Relaxed crystal structures

CsTa3S6 (P63/mcm), relaxed in r2SCAN:
{"group": "P6_3/mcm", "cell": {"a": 5.809, "c": 17.906}, "sites": [["Cs", "2b", 0, 0, 0], ["Ta", "2a", 0, 0, 0.25], ["Ta", "4c", "1/3", "2/3", 0.25], ["S", "12k", 0.3344, 0, 0.1639]]}

CsTa3O6 (P63/mcm), relaxed in r2SCAN:
{"group": "P6_3/mcm", "cell": {"a": 5.099, "c": 15.234}, "sites": [["Cs", "2b", 0, 0, 0], ["Ta", "2a", 0, 0, 0.25], ["Ta", "4c", "1/3", "2/3", 0.25], ["O", "12k", 0.3326, 0, 0.1703]]}

CsTa2WS6 (P63/mcm), relaxed in r2SCAN:
{"group": "P6_3/mcm", "cell": {"a": 5.734, "c": 17.938}, "sites": [["Cs", "2b", 0, 0, 0], ["W", "2a", 0, 0, 0.25], ["Ta", "4c", "1/3", "2/3", 0.25], ["S", "12k", 0.3294, 0, 0.1644]]}

CsHf2TaS6 (P63/mcm), relaxed in r2SCAN:
{"group": "P6_3/mcm", "cell": {"a": 6.163, "c": 17.531}, "sites": [["Cs", "2a", 0, 0, 0.25], ["Ta", "2b", 0, 0, 0], ["Hf", "4d", "1/3", "2/3", 0], ["S", "12k", 0.3278, 0, 0.0845]]}

K2Ta3S6 (P63/mcm), relaxed in r2SCAN:
{"group": "P6_3/mcm", "cell": {"a": 5.869, "c": 15.852}, "sites": [["K", "4d", "1/3", "2/3", 0], ["Ta", "2a", 0, 0, 0.25], ["Ta", "4c", "1/3", "2/3", 0.25], ["S", "12k", 0.3319, 0, 0.1532]]}

CsTi2TaS6 (P63/mcm), relaxed in r2SCAN:
{"group": "P6_3/mcm", "cell": {"a": 5.933, "c": 17.458}, "sites": [["Cs", "2a", 0, 0, 0.25], ["Ta", "2b", 0, 0, 0], ["Ti", "4d", "1/3", "2/3", 0], ["S", "12k", 0.3358, 0, 0.0832]]}

CsTiTa2S6 (P63/mcm), relaxed in r2SCAN:
{"group": "P6_3/mcm", "cell": {"a": 5.914, "c": 17.62}, "sites": [["Cs", "2a", 0, 0, 0.25], ["Ti", "2b", 0, 0, 0], ["Ta", "4d", "1/3", "2/3", 0], ["S", "12k", 0.3325, 0, 0.0842]]}

Ca2Ta3N6 (P63/mcm), relaxed in r2SCAN:
{"group": "P6_3/mcm", "cell": {"a": 5.256, "c": 12.08}, "sites": [["Ca", "4d", "1/3", "2/3", 0], ["Ta", "2a", 0, 0, 0.25], ["Ta", "4c", "1/3", "2/3", 0.25], ["N", "12k", 0.3401, 0, 0.1474]]}

Ca2Ta3N6 (P-31m), relaxed in r2SCAN:
{"group": "P-31m", "cell": {"a": 5.357, "c": 5.872}, "sites": [["Ca", "2d", "1/3", "2/3", 0.5], ["Ta", "1a", 0, 0, 0], ["Ta", "2c", "1/3", "2/3", 0], ["N", "6k", 0.3382, 0, 0.1965]]}

CsScTa2S6 (P63/mcm), relaxed in r2SCAN:
{"group": "P6_3/mcm", "cell": {"a": 6.071, "c": 17.449}, "sites": [["Cs", "2a", 0, 0, 0.25], ["Sc", "2b", 0, 0, 0], ["Ta", "4d", "1/3", "2/3", 0], ["S", "12k", 0.3444, 0, 0.0845]]}

CsTi2TaS6 (P-62m), relaxed in r2SCAN:
{"group": "P-62m", "cell": {"a": 5.895, "c": 26.326}, "sites": [["Ta", "1a", 0, 0, 0], ["Ta", "2c", "1/3", "2/3", 0], ["S", "6i", 0.3343, 0, 0.0579], ["Cs", "2e", 0, 0, 0.168], ["S", "6i", 0.3343, 0, 0.2804], ["Ti", "2e", 0, 0, 0.3346], ["Ti", "4h", "1/3", "2/3", 0.3346], ["S", "6i", 0.6655, 0, 0.3889], ["Cs", "1b", 0, 0, 0.5]]}

CsTi2TaS6 (P-6c2), relaxed in r2SCAN:
{"group": "P-6c2", "cell": {"a": 5.937, "c": 17.469}, "sites": [["Cs", "2d", "1/3", "2/3", 0.25], ["Ta", "2a", 0, 0, 0], ["Ti", "2c", "1/3", "2/3", 0], ["Ti", "2e", "2/3", "1/3", 0], ["S", "12l", 0.3349, 0.0012, 0.0831]]}
